Relaxed surfaces of As4Se3 (Pnma)

Miller indices refer to the conventional cell with roughly a = 9.8 Å, b = 8.4 Å, c = 10.7 Å. A slab's termination, or an adsorbate's site, needn't be the most stable one. Unless it was free, the lattice is the bulk crystal's, which may come from another functional.

A (010) slab (32 As and 24 Se atoms), relaxed in r2SCAN+rVV10:
56
Lattice="9.4779 0 0 0 10.499 0 0 0 29.4726" pbc="T T F"
Se 6.107 0.802 7.018
Se 1.368 4.448 7.018
As 7.907 2.284 7.338
As 3.168 2.965 7.338
As 0.153 0.891 8.479
As 4.892 4.359 8.479
Se 3.887 6.479 8.622
Se 8.626 9.269 8.622
As 1.567 5.973 8.83
As 6.306 9.775 8.83
As 8.149 2.352 9.812
As 3.41 2.897 9.812
Se 6.479 0.882 10.588
Se 1.74 4.368 10.588
Se 7.901 6.131 10.936
Se 3.162 9.618 10.936
As 6.146 7.592 11.525
As 1.408 8.156 11.525
As 3.155 0.724 12.703
Se 0.82 1.223 12.685
Se 5.559 4.026 12.685
As 7.893 4.525 12.703
As 4.538 6.15 12.744
As 9.277 9.598 12.744
As 6.151 7.547 14.009
As 1.412 8.201 14.009
Se 7.907 6.064 14.532
Se 3.168 9.684 14.532
Se 6.31 0.815 14.94
Se 1.571 4.435 14.94
As 8.066 2.298 15.464
As 3.327 2.952 15.464
As 0.2 0.901 16.729
As 4.939 4.349 16.729
As 1.584 5.974 16.77
Se 3.919 6.473 16.787
Se 8.658 9.276 16.787
As 6.323 9.775 16.77
As 8.07 2.343 17.948
As 3.331 2.907 17.948
Se 6.316 0.881 18.537
Se 1.577 4.368 18.537
Se 7.738 6.131 18.885
Se 2.999 9.617 18.885
As 6.068 7.602 19.661
As 1.329 8.147 19.661
As 3.172 0.724 20.643
As 7.911 4.526 20.643
Se 0.852 1.23 20.851
Se 5.591 4.02 20.851
As 4.586 6.14 20.994
As 9.325 9.608 20.994
As 6.31 7.534 22.135
As 1.571 8.215 22.135
Se 8.11 6.051 22.454
Se 3.371 9.697 22.454

A (021) slab (48 As and 36 Se atoms), relaxed in r2SCAN+rVV10 with the first 40 atoms held:
84
Lattice="9.4779 0 0 0 22.4633 0 0 0 27.8281" pbc="T T F"
Se 5.571 4.495 11.623
As 6.14 8.256 11.721
As 4.938 15.986 11.722
As 7.905 4.973 11.805
As 1.401 8.767 11.915
Se 3.162 10.336 11.916
Se 6.316 12.128 12.182
As 8.077 13.696 12.183
As 1.573 17.49 12.293
As 4.54 6.477 12.377
As 3.338 14.208 12.377
Se 6.316 0.758 12.545
Se 3.907 17.968 12.475
Se 1.577 15.38 13.418
Se 8.646 20.634 13.488
As 8.077 1.931 13.586
As 9.279 9.661 13.587
As 6.312 21.112 13.67
As 3.338 2.443 13.78
Se 1.577 4.011 13.781
Se 7.901 5.803 14.047
As 6.14 7.371 14.048
As 0.199 0.153 14.241
As 1.401 7.883 14.242
As 3.166 11.165 14.158
Se 0.832 11.644 14.34
Se 7.901 16.897 14.41
Se 3.162 9.056 15.283
Se 5.571 14.309 15.353
As 4.938 3.337 15.452
As 7.905 14.788 15.535
As 6.14 18.07 15.451
As 1.401 18.581 15.645
Se 3.162 20.15 15.646
As 8.077 1.047 15.913
Se 6.316 21.942 15.912
As 1.573 4.841 16.023
As 3.338 1.558 16.107
As 4.54 16.291 16.106
Se 3.907 5.319 16.205
Se 8.048 19.713 7.023
Se 5.559 17.217 7.789
As 6.26 20.956 7.917
As 7.882 17.616 8.126
As 1.506 21.558 8.068
Se 3.304 0.605 8.241
As 4.56 19.226 8.485
Se 6.28 13.429 8.844
Se 8.628 10.836 9.734
As 9.297 22.456 9.667
As 6.307 11.32 9.935
As 8.056 14.59 9.862
As 3.339 15.095 10.046
Se 1.583 16.669 10.057
As 6.074 20.079 10.238
Se 7.761 18.438 10.362
As 1.322 20.621 10.366
As 3.161 1.391 10.476
Se 0.841 1.933 10.515
As 0.181 12.799 10.508
Se 7.916 7.082 10.705
Se 3.021 21.733 11.563
Se 6.457 10.545 16.265
Se 1.562 2.732 17.123
Se 8.637 7.881 17.313
As 9.296 19.478 17.32
As 6.317 8.423 17.352
As 8.156 11.656 17.462
Se 1.717 13.84 17.466
As 3.403 12.198 17.59
Se 7.894 15.608 17.771
As 6.139 17.183 17.783
As 3.171 20.958 17.893
As 1.422 17.688 17.966
Se 0.85 21.441 18.094
As 0.181 9.822 18.161
Se 3.198 18.848 18.984
As 4.918 13.052 19.343
Se 6.174 9.21 19.587
As 1.596 14.662 19.702
As 7.972 10.72 19.76
As 3.218 11.321 19.911
Se 3.919 15.06 20.039
Se 1.43 12.564 20.805

A (011) slab (32 As and 24 Se atoms), relaxed in r2SCAN+rVV10:
56
Lattice="9.4779 0 0 0 13.1875 0 0 0 25.2268" pbc="T T F"
Se 8.621 2.711 7.019
Se 6.225 5.416 6.957
Se 5.596 9.305 7.019
Se 7.992 12.009 6.957
As 6.304 3.087 7.419
As 7.913 9.681 7.419
As 8.029 6.276 8.201
As 6.188 12.87 8.201
As 0.19 4.4 8.271
As 4.549 10.994 8.271
As 1.465 0.111 8.6
As 3.274 6.705 8.6
Se 3.219 1.596 9.127
Se 1.52 8.19 9.127
Se 6.394 3.236 9.801
Se 7.823 9.83 9.801
As 8.139 4.775 10.178
As 6.078 11.368 10.178
As 9.286 0.498 10.405
As 4.931 7.092 10.405
As 3.351 5.193 10.576
As 1.388 11.787 10.576
As 3.142 1.748 11.509
As 1.597 8.342 11.509
Se 0.803 2.172 11.732
Se 3.936 8.766 11.732
Se 1.635 6.001 11.979
Se 3.104 12.595 11.979
Se 6.374 0.592 13.248
Se 7.843 7.186 13.248
Se 5.542 4.421 13.494
Se 8.675 11.015 13.494
As 7.881 4.846 13.718
As 6.336 11.439 13.718
As 8.09 1.401 14.65
As 6.127 7.995 14.65
As 4.547 6.096 14.822
As 0.192 12.69 14.822
As 3.4 1.819 15.049
As 1.339 8.413 15.049
Se 1.655 3.358 15.426
Se 3.084 9.951 15.426
Se 7.958 4.998 16.1
Se 6.259 11.592 16.1
As 6.204 6.482 16.627
As 8.013 13.076 16.627
As 3.29 0.318 17.026
As 4.928 2.193 16.955
As 1.449 6.912 17.026
As 9.288 8.787 16.955
As 1.565 3.506 17.808
As 3.174 10.1 17.808
Se 3.882 3.882 18.208
Se 0.857 10.476 18.208
Se 1.486 1.178 18.27
Se 3.253 7.772 18.27

A (111) slab (48 As and 36 Se atoms), relaxed in r2SCAN+rVV10 with the first 32 atoms held:
84
Lattice="12.39 0 0 5.1398 12.1447 0 0 0 29.5427" pbc="T T F"
Se 4.058 8.957 11.571
As 1.982 4.309 12.038
As 8.298 10.904 12.227
Se 6.221 6.256 12.694
As 1.133 0.035 12.878
As 7.21 4.205 13.306
Se 10.686 5.534 13.313
Se 9.847 1.714 13.584
Se 10.003 11.816 13.577
As 9.898 7.701 13.805
As 6.695 9.947 13.873
As 13.823 11.808 13.983
Se 1.921 1.534 14.518
Se 13.629 7.273 14.466
As 11.923 8.897 14.591
As 5.058 6.924 14.673
As 12.472 5.22 14.869
As 5.607 3.248 14.952
Se 15.609 10.61 15.025
Se 3.901 4.871 15.077
As 3.707 0.336 15.56
As 10.835 2.197 15.669
As 7.632 4.444 15.738
Se 7.526 0.329 15.966
Se 7.683 10.431 15.959
Se 6.844 6.611 16.23
As 10.32 7.94 16.237
As 16.397 12.11 16.665
Se 11.308 5.888 16.848
As 9.232 1.24 17.315
As 15.548 7.836 17.505
Se 13.472 3.188 17.972
As 8.37 1.904 6.882
Se 11.277 9.332 7.414
As 6.334 3.18 7.525
As 12.28 7.282 7.972
Se 15.855 8.588 8.031
Se 10.033 2.766 8.289
Se 2.594 4.781 8.321
As 6.724 0.924 8.449
As 15.068 10.747 8.518
As 1.492 2.713 8.719
Se 7.096 4.639 9.198
Se 6.406 10.311 9.208
As 17.106 11.946 9.305
As 10.192 9.982 9.428
As 5.231 8.274 9.598
As 10.736 6.327 9.671
Se 3.277 1.542 9.778
Se 9.04 7.944 9.877
As 8.829 3.391 10.257
As 3.581 5.279 10.401
As 12.792 7.502 10.391
Se 7.63 1.345 10.575
Se 12.692 3.353 10.687
Se 12.026 9.665 10.927
As 15.482 11.011 10.938
As 4.03 3.058 11.414
As 13.5 9.087 18.129
As 2.047 1.134 18.605
Se 5.503 2.479 18.616
Se 4.838 8.792 18.856
Se 9.9 10.8 18.968
As 13.949 6.866 19.142
As 4.738 4.642 19.152
As 8.701 8.754 19.286
Se 8.49 4.2 19.666
Se 14.253 10.603 19.765
As 12.299 3.87 19.945
As 6.794 5.818 19.871
As 7.338 2.162 20.115
As 0.424 0.199 20.238
Se 11.124 1.834 20.335
Se 10.434 7.506 20.344
As 16.038 9.432 20.823
As 2.462 1.398 21.025
As 10.806 11.221 21.094
Se 14.936 7.364 21.222
Se 7.497 9.379 21.254
Se 1.675 3.557 21.511
As 5.25 4.862 21.571
As 11.196 8.965 22.018
Se 6.253 2.812 22.129
As 9.16 10.241 22.661

A (001) slab (32 As and 24 Se atoms), relaxed in r2SCAN+rVV10:
56
Lattice="7.9801 0 0 0 9.4779 0 0 0 37.2959" pbc="T T F"
Se 5.985 5.592 6.845
As 5.985 7.908 7.365
Se 4.195 7.927 8.924
Se 7.776 7.927 8.924
As 5.985 4.573 8.953
As 4.74 6.17 10.391
As 7.23 6.17 10.391
As 4.738 1.45 10.967
As 7.232 1.45 10.967
Se 1.995 8.678 12.21
As 5.985 9.297 12.354
Se 4.181 3.161 12.487
Se 7.789 3.161 12.487
As 1.995 6.339 12.688
As 5.985 3.136 14.052
As 1.995 0.201 14.341
Se 0.193 6.318 14.255
Se 3.797 6.318 14.255
Se 5.985 0.791 14.501
As 0.75 8.058 15.745
As 3.24 8.058 15.745
As 0.751 3.34 16.29
As 3.239 3.34 16.29
Se 5.985 5.577 17.454
As 1.995 4.936 17.724
Se 0.193 1.578 17.754
Se 3.798 1.578 17.754
As 5.985 7.909 17.971
As 1.995 1.569 19.325
Se 4.183 7.9 19.542
Se 7.788 7.9 19.542
As 5.985 4.542 19.572
Se 1.995 3.901 19.842
As 4.741 6.138 21.006
As 7.229 6.138 21.006
As 4.74 1.42 21.551
As 7.23 1.42 21.551
Se 1.995 8.687 22.795
Se 4.183 3.16 23.041
Se 7.787 3.16 23.041
As 5.985 9.277 22.954
As 1.995 6.342 23.244
As 5.985 3.139 24.608
Se 0.191 6.317 24.809
Se 3.799 6.317 24.809
As 1.995 0.181 24.942
Se 5.985 0.8 25.086
As 0.748 8.028 26.329
As 3.242 8.028 26.329
As 0.75 3.308 26.905
As 3.24 3.308 26.905
As 1.995 4.905 28.343
Se 0.205 1.551 28.372
Se 3.786 1.551 28.372
As 1.995 1.57 29.931
Se 1.995 3.886 30.451

A (102) slab (48 As and 36 Se atoms), relaxed in r2SCAN+rVV10:
84
Lattice="7.9801 0 0 0 21.6692 0 0 0 28.9682" pbc="T T F"
Se 5.985 21.396 6.886
As 1.995 11.075 7.745
As 5.985 19.499 8.258
As 5.985 1.527 8.435
Se 1.995 13.321 8.521
As 4.748 15.838 8.461
As 7.222 15.838 8.461
As 5.985 13.732 8.86
Se 0.199 10.246 9.06
Se 3.791 10.246 9.06
As 0.749 6.604 9.375
As 3.241 6.604 9.375
Se 4.193 0.792 9.822
Se 7.777 0.792 9.822
Se 0.186 4.372 9.852
Se 3.804 4.372 9.852
As 4.742 20.221 10.281
As 7.228 20.221 10.281
Se 4.173 16.567 10.614
Se 7.797 16.567 10.614
As 1.995 13.09 10.859
As 1.995 3.625 11.213
As 0.752 10.978 11.229
As 3.238 10.978 11.229
Se 5.985 13.517 11.203
As 1.995 7.345 11.384
Se 5.985 8.006 11.552
As 5.985 15.775 11.961
As 1.995 19.256 12.354
Se 1.995 5.439 12.769
As 5.985 6.073 12.897
As 4.741 2.381 13.106
As 7.229 2.381 13.106
As 5.985 9.792 13.134
Se 1.995 21.537 13.054
As 5.985 0.285 13.562
Se 0.192 18.485 13.717
Se 3.798 18.485 13.717
As 0.75 14.894 14.045
As 3.24 14.894 14.045
Se 4.183 9.026 14.503
Se 7.787 9.026 14.503
Se 0.193 12.644 14.465
Se 3.797 12.644 14.465
As 4.74 6.775 14.923
As 7.23 6.775 14.923
Se 4.182 3.184 15.251
Se 7.788 3.184 15.251
As 1.995 21.384 15.406
As 1.995 11.877 15.835
Se 5.985 0.132 15.914
As 0.751 19.288 15.862
As 3.239 19.288 15.862
As 1.995 15.596 16.071
Se 5.985 16.23 16.199
As 5.985 2.413 16.615
As 1.995 5.895 17.007
Se 1.995 13.663 17.416
As 5.985 14.324 17.584
As 4.742 10.691 17.739
As 7.229 10.691 17.739
Se 1.995 8.153 17.765
As 5.985 18.044 17.755
As 5.985 8.579 18.109
Se 0.183 5.102 18.354
Se 3.807 5.102 18.354
As 0.752 1.448 18.687
As 3.238 1.448 18.687
Se 4.177 17.297 19.116
Se 7.794 17.297 19.116
Se 0.203 20.877 19.146
Se 3.787 20.877 19.146
As 4.739 15.065 19.593
As 7.232 15.065 19.593
Se 4.19 11.424 19.908
Se 7.781 11.424 19.908
As 1.995 7.937 20.108
Se 5.985 8.348 20.447
As 0.758 5.831 20.507
As 3.232 5.831 20.507
As 1.995 20.142 20.533
As 1.995 2.17 20.71
As 5.985 10.594 21.223
Se 1.995 0.273 22.082

A (112) slab (48 As and 36 Se atoms), relaxed in r2SCAN+rVV10 with the first 44 atoms held:
84
Lattice="12.39 0 0 -2.1105 16.1024 0 0 0 28.9503" pbc="T T F"
Se 0.276 4.548 11.732
As 10.746 7.638 11.73
As 1.048 15.764 11.665
As 3.585 6.41 12.064
As 2.647 12.221 12.105
As 4.007 3.975 12.272
As 5.221 9.528 12.298
Se 9.041 9.131 12.38
Se 6.378 11.6 12.59
As 1.133 0.653 12.698
As 10.198 11.202 12.672
As 0.382 8.51 12.865
As -0.555 14.321 12.907
Se 4.864 0.081 13.238
As 4.673 13.093 13.24
As 1.982 4.967 13.305
As 6.573 16.043 13.62
Se 9.847 2.009 13.915
Se -0.407 10.396 14.04
Se 8.358 14.57 14.212
Se 4.058 9.511 14.387
As 7.21 4.453 14.469
As 3.07 11.65 14.482
Se 6.221 6.592 14.563
Se 1.921 1.533 14.738
Se 10.686 5.706 14.91
Se 0.433 14.094 15.035
As 3.707 0.059 15.331
As 8.298 11.136 15.645
As 5.607 3.009 15.71
Se 5.416 16.022 15.712
As 10.835 1.782 16.044
As 9.898 7.592 16.085
As 0.081 4.9 16.279
As 9.147 15.449 16.252
Se 3.901 4.502 16.36
Se 1.239 6.972 16.571
As 5.058 6.574 16.652
As 6.273 12.127 16.678
As 7.632 3.882 16.845
As 6.695 9.692 16.887
As -0.467 8.465 17.22
Se 10.003 11.555 17.219
As 9.232 0.338 17.285
Se 8.419 14.874 6.955
As 8.338 4.209 7.671
As 9.964 0.743 8.085
As 10.087 13.912 8.34
As 6.337 5.319 8.64
Se -0.91 15.823 8.615
As 6.631 2.88 8.874
As 12.073 1.415 9.212
Se 10.01 4.555 9.277
As 1.442 4.574 9.652
Se 2.588 6.634 9.941
Se 3.208 3.091 10.243
Se 8.95 14.058 10.425
As 10.32 0.188 10.476
As -0.043 9.085 10.487
Se -1.027 11.22 10.592
Se 7.121 6.202 10.668
Se 3.442 10.341 10.935
Se 7.506 2.643 11.037
As 8.792 4.638 11.33
As 1.487 11.464 17.62
Se 2.774 13.46 17.913
Se 6.837 5.761 18.015
Se 3.159 9.901 18.282
Se 11.307 4.882 18.358
Se 1.33 2.044 18.525
As 10.323 7.017 18.463
As -0.041 15.914 18.474
Se 7.072 13.012 18.707
Se 7.691 9.468 19.009
As 8.838 11.528 19.299
Se 0.27 11.547 19.673
As -1.793 14.687 19.738
As 3.648 13.223 20.076
Se 11.19 0.279 20.335
As 3.942 10.783 20.311
As 0.192 2.191 20.61
As 0.315 15.36 20.865
As 1.942 11.894 21.279
Se 1.861 1.229 21.996

A (110) slab (32 As and 24 Se atoms), relaxed in r2SCAN+rVV10 with the first 20 atoms held:
56
Lattice="10.499 0 0 0 12.39 0 0 0 26.8331" pbc="T T F"
Se 6.134 11.151 11.023
As 5.937 7.332 11.378
As 2.898 5.18 11.562
As 7.601 2.07 12.219
As 4.562 12.309 12.403
Se 4.365 8.489 12.758
Se 6.448 5.546 12.881
Se 0.885 2.543 13.054
As 9.577 11.257 13.288
As 8.148 9.232 13.367
As 4.328 4.758 13.545
As 2.898 6.783 13.466
Se 6.134 1.082 13.779
Se 1.199 10.469 13.952
Se 9.614 7.526 14.075
As 9.812 3.707 14.43
As 2.351 1.555 14.614
As 8.148 10.835 15.271
As 0.687 8.683 15.455
Se 0.885 4.864 15.81
Se 0.869 9.82 6.92
As 8.187 3.997 7.126
As 9.572 6.066 7.079
Se 9.682 2.342 7.845
Se 1.195 5.327 7.752
As 9.781 10.882 8.326
As 2.387 8.863 8.437
As 8.125 5.59 9.019
As 0.704 3.538 9.235
Se 0.8 12.097 9.705
Se 9.353 9.075 9.822
Se 4.361 6.179 10.007
As 7.593 0.469 10.314
As 6.153 2.498 10.258
As 1.011 8.367 10.442
As 2.346 10.448 10.355
Se 9.596 4.668 10.6
Se 4.039 1.692 10.897
Se 9.288 1.933 15.936
Se 4.347 11.347 16.233
As 6.26 7.648 16.391
As 2.343 3.156 16.519
As 7.595 5.567 16.478
As 0.904 1.127 16.575
Se 9.611 9.836 16.826
Se 4.104 6.94 17.011
Se 6.049 3.918 17.128
As 5.953 0.087 17.598
As 2.875 10.425 17.814
As 7.637 7.152 18.396
As 4.531 5.133 18.507
Se 4.433 1.283 18.989
Se 6.445 10.688 19.081
As 2.938 12.018 19.707
As 4.322 9.949 19.754
Se 6.118 6.196 19.913

A (101) slab (32 As and 24 Se atoms), relaxed in r2SCAN+rVV10:
56
Lattice="7.9801 0 0 0 14.1443 0 0 0 26.8151" pbc="T T F"
Se 0.187 13.418 6.835
Se 3.803 13.418 6.835
As 1.995 6.296 7.107
As 0.748 1.533 7.156
As 3.242 1.533 7.156
As 1.995 12.264 7.854
Se 0.2 5.087 8.085
Se 3.79 5.087 8.085
Se 1.995 8.174 8.565
As 5.985 8.388 9.098
As 1.995 1.544 9.296
As 4.749 10.519 9.364
As 7.221 10.519 9.364
Se 5.985 2.202 9.702
Se 1.995 13.424 9.947
As 5.985 14.078 10.331
As 0.752 5.081 10.374
As 3.238 5.081 10.374
As 1.995 7.2 10.706
Se 5.985 7.461 11.262
Se 4.175 10.558 11.639
Se 7.796 10.558 11.639
As 5.985 3.36 11.788
As 4.74 14.066 12.475
As 7.23 14.066 12.475
As 5.985 9.38 12.672
Se 4.184 2.184 12.828
Se 7.786 2.184 12.828
Se 0.194 5.609 13.987
Se 3.796 5.609 13.987
As 1.995 12.557 14.143
As 0.75 7.871 14.34
As 3.24 7.871 14.34
As 1.995 4.433 15.027
Se 0.184 11.38 15.176
Se 3.806 11.38 15.176
Se 1.995 0.332 15.553
As 5.985 0.593 16.109
As 4.742 2.712 16.441
As 7.228 2.712 16.441
As 1.995 7.859 16.484
Se 5.985 8.514 16.868
Se 1.995 5.592 17.113
As 5.985 6.249 17.519
As 0.759 11.419 17.451
As 3.231 11.419 17.451
As 1.995 13.549 17.717
Se 5.985 13.764 18.25
Se 4.19 2.706 18.73
Se 7.78 2.706 18.73
As 5.985 9.673 18.961
As 5.985 1.497 19.708
As 4.738 6.26 19.659
As 7.232 6.26 19.659
Se 4.177 8.519 19.98
Se 7.793 8.519 19.98

A (210) slab (48 As and 36 Se atoms), relaxed in r2SCAN+rVV10:
84
Lattice="10.499 0 0 0 18.5623 0 0 0 27.2885" pbc="T T F"
Se 0.923 6.517 6.917
Se 4.326 15.798 6.917
As 9.832 8.039 7.799
As 5.917 17.32 7.799
As 9.631 3.156 8.323
As 6.118 12.438 8.323
Se 4.414 0.397 8.632
Se 0.835 9.678 8.632
As 2.419 6.204 8.701
As 2.831 15.485 8.701
As 8.176 1.283 9.073
As 7.572 10.564 9.073
Se 1.224 2.65 9.259
Se 4.025 11.932 9.259
Se 9.366 6.924 9.855
As 2.354 8.392 9.885
Se 6.382 16.205 9.855
As 2.896 17.673 9.885
As 8.145 3.444 10.273
As 7.604 12.725 10.273
Se 6.15 9.222 10.364
Se 9.599 18.503 10.364
As 1.011 6.492 10.725
As 4.238 15.773 10.725
Se 4.392 4.168 11.056
Se 0.857 13.449 11.056
As 0.654 1.516 11.271
As 4.596 10.797 11.271
As 5.953 5.732 11.952
As 9.795 15.013 11.952
Se 9.567 3.098 12.11
Se 6.182 12.38 12.11
As 6.15 0.773 12.423
As 9.599 10.054 12.423
Se 4.387 7.298 12.842
Se 0.862 16.579 12.842
As 2.926 3.779 12.855
As 2.324 13.06 12.855
As 8.171 8.182 13.2
As 7.577 17.463 13.2
Se 4.029 0.261 13.311
Se 1.221 9.542 13.311
Se 6.47 4.578 13.978
Se 9.278 13.859 13.978
As 2.922 5.939 14.089
As 2.328 15.22 14.089
As 7.573 1.06 14.434
Se 9.637 6.823 14.446
As 8.175 10.341 14.434
Se 6.112 16.104 14.446
As 4.349 4.067 14.866
As 0.9 13.348 14.866
Se 0.932 1.741 15.178
Se 4.317 11.022 15.178
As 0.704 8.389 15.336
As 4.546 17.67 15.336
As 9.845 3.323 16.017
As 5.903 12.604 16.017
Se 6.107 0.671 16.233
Se 9.642 9.953 16.233
As 6.261 7.629 16.564
As 9.488 16.91 16.564
Se 0.9 4.898 16.924
Se 4.349 14.18 16.924
As 2.354 1.396 17.016
As 2.895 10.677 17.016
As 7.603 5.729 17.404
Se 4.117 7.197 17.434
As 8.145 15.01 17.404
Se 1.133 16.478 17.434
Se 9.275 2.189 18.029
Se 6.474 11.47 18.029
As 2.323 3.557 18.216
As 2.927 12.838 18.216
As 7.668 7.917 18.587
As 8.08 17.198 18.587
Se 6.085 4.442 18.656
Se 9.664 13.724 18.656
As 0.868 1.683 18.966
As 4.381 10.964 18.966
As 4.582 6.082 19.49
As 0.667 15.363 19.49
Se 6.173 7.604 20.371
Se 9.576 16.885 20.371

A (100) slab (32 As and 24 Se atoms), relaxed in r2SCAN+rVV10:
56
Lattice="7.9801 0 0 0 10.499 0 0 0 33.2536" pbc="T T F"
As 5.985 0.788 6.939
Se 5.985 9.217 8.031
As 4.747 2.292 8.473
As 7.223 2.292 8.473
As 1.995 4.553 8.685
Se 0.191 6.098 8.672
Se 3.799 6.098 8.672
Se 4.184 0.897 10.273
Se 7.786 0.897 10.273
As 5.985 9.825 10.332
As 0.751 7.568 10.42
As 3.239 7.568 10.42
Se 1.995 4.028 11.018
As 5.985 4.342 11.697
As 1.995 6.153 12.033
Se 5.985 6.458 12.731
As 4.741 2.909 13.291
As 7.23 2.909 13.291
As 1.995 0.702 13.463
Se 0.195 9.63 13.45
Se 3.795 9.63 13.45
Se 4.184 4.367 15.057
Se 7.786 4.367 15.057
As 5.985 5.939 15.063
As 0.751 8.15 15.199
As 3.239 8.15 15.199
Se 1.995 1.197 15.8
As 5.985 0.933 16.444
As 1.995 9.566 16.81
Se 5.985 9.302 17.454
As 4.741 2.349 18.055
As 7.229 2.349 18.055
As 1.995 4.56 18.191
Se 0.194 6.132 18.196
Se 3.796 6.132 18.196
Se 4.185 0.869 19.804
Se 7.785 0.869 19.804
As 5.985 9.797 19.791
As 0.751 7.59 19.962
As 3.24 7.59 19.962
Se 1.995 4.041 20.522
As 5.985 4.346 21.22
As 1.995 6.157 21.557
Se 5.985 6.471 22.236
As 4.741 2.931 22.833
As 7.229 2.931 22.833
As 1.995 0.674 22.921
Se 0.194 9.602 22.98
Se 3.796 9.602 22.98
Se 4.181 4.401 24.581
Se 7.789 4.401 24.581
As 5.985 5.946 24.568
As 0.757 8.207 24.78
As 3.233 8.207 24.78
Se 1.995 1.282 25.223
As 1.995 9.711 26.314

A (201) slab (48 As and 36 Se atoms), relaxed in r2SCAN+rVV10 with the first 40 atoms held:
84
Lattice="7.9801 0 0 0 23.038 0 0 0 29.3803" pbc="T T F"
Se 1.995 0.751 11.98
Se 0.194 6.24 12.145
Se 3.796 6.24 12.145
As 5.985 10.245 12.08
As 5.985 0.758 12.671
As 1.995 4.806 12.788
As 0.75 20.319 12.922
As 3.24 20.319 12.922
As 0.75 8.301 13.147
As 3.24 8.301 13.147
As 4.741 14.737 13.316
As 7.23 14.737 13.316
As 4.741 2.719 13.541
As 7.23 2.719 13.541
As 5.985 18.232 13.674
As 1.995 22.28 13.792
Se 4.184 16.798 14.317
Se 7.786 16.798 14.317
As 1.995 12.793 14.382
Se 5.985 22.287 14.482
Se 0.194 11.361 15.033
Se 3.796 11.361 15.033
Se 1.995 5.299 15.126
As 1.995 7.656 15.193
As 5.985 5.812 15.589
Se 4.184 2.107 15.749
Se 7.786 2.107 15.749
Se 5.985 8.169 15.656
Se 1.995 14.219 16.299
As 5.985 0.676 16.399
Se 0.194 19.709 16.464
Se 3.796 19.709 16.464
As 5.985 14.227 16.99
As 1.995 18.274 17.107
As 0.75 10.749 17.241
As 3.24 10.749 17.241
As 0.75 21.769 17.466
As 3.24 21.769 17.466
As 4.741 5.168 17.635
As 7.23 5.168 17.635
As 5.985 2.035 6.9
Se 5.985 4.372 6.994
Se 0.186 15.802 7.755
Se 3.804 15.802 7.755
As 5.985 10.208 8.384
As 1.995 14.404 8.396
As 0.747 17.869 8.723
As 3.243 17.869 8.723
As 4.749 1.35 8.94
As 7.221 1.35 8.94
As 4.748 12.206 9.177
As 7.222 12.206 9.177
As 5.985 4.819 9.323
Se 4.185 3.387 9.954
Se 7.785 3.387 9.954
As 1.995 22.345 10.078
Se 5.985 8.756 10.221
Se 1.995 14.902 10.733
Se 0.193 20.929 10.714
Se 3.797 20.929 10.714
As 1.995 17.257 10.773
As 5.985 15.383 11.271
Se 5.985 17.736 11.338
Se 4.182 11.657 11.386
Se 7.788 11.657 11.386
As 4.744 16.154 17.946
As 7.227 16.154 17.946
As 5.985 8.63 18.005
As 1.995 12.709 18.101
Se 4.182 7.219 18.643
Se 7.788 7.219 18.643
As 1.995 3.216 18.731
Se 5.985 12.669 18.751
Se 0.19 1.8 19.406
Se 3.8 1.8 19.406
Se 1.995 18.754 19.441
As 1.995 21.098 19.506
Se 4.186 15.472 20.125
Se 7.784 15.472 20.125
Se 1.995 4.663 20.619
As 5.985 14.037 20.699
As 0.756 1.202 21.599
As 3.234 1.202 21.599
As 1.995 3.18 22.429
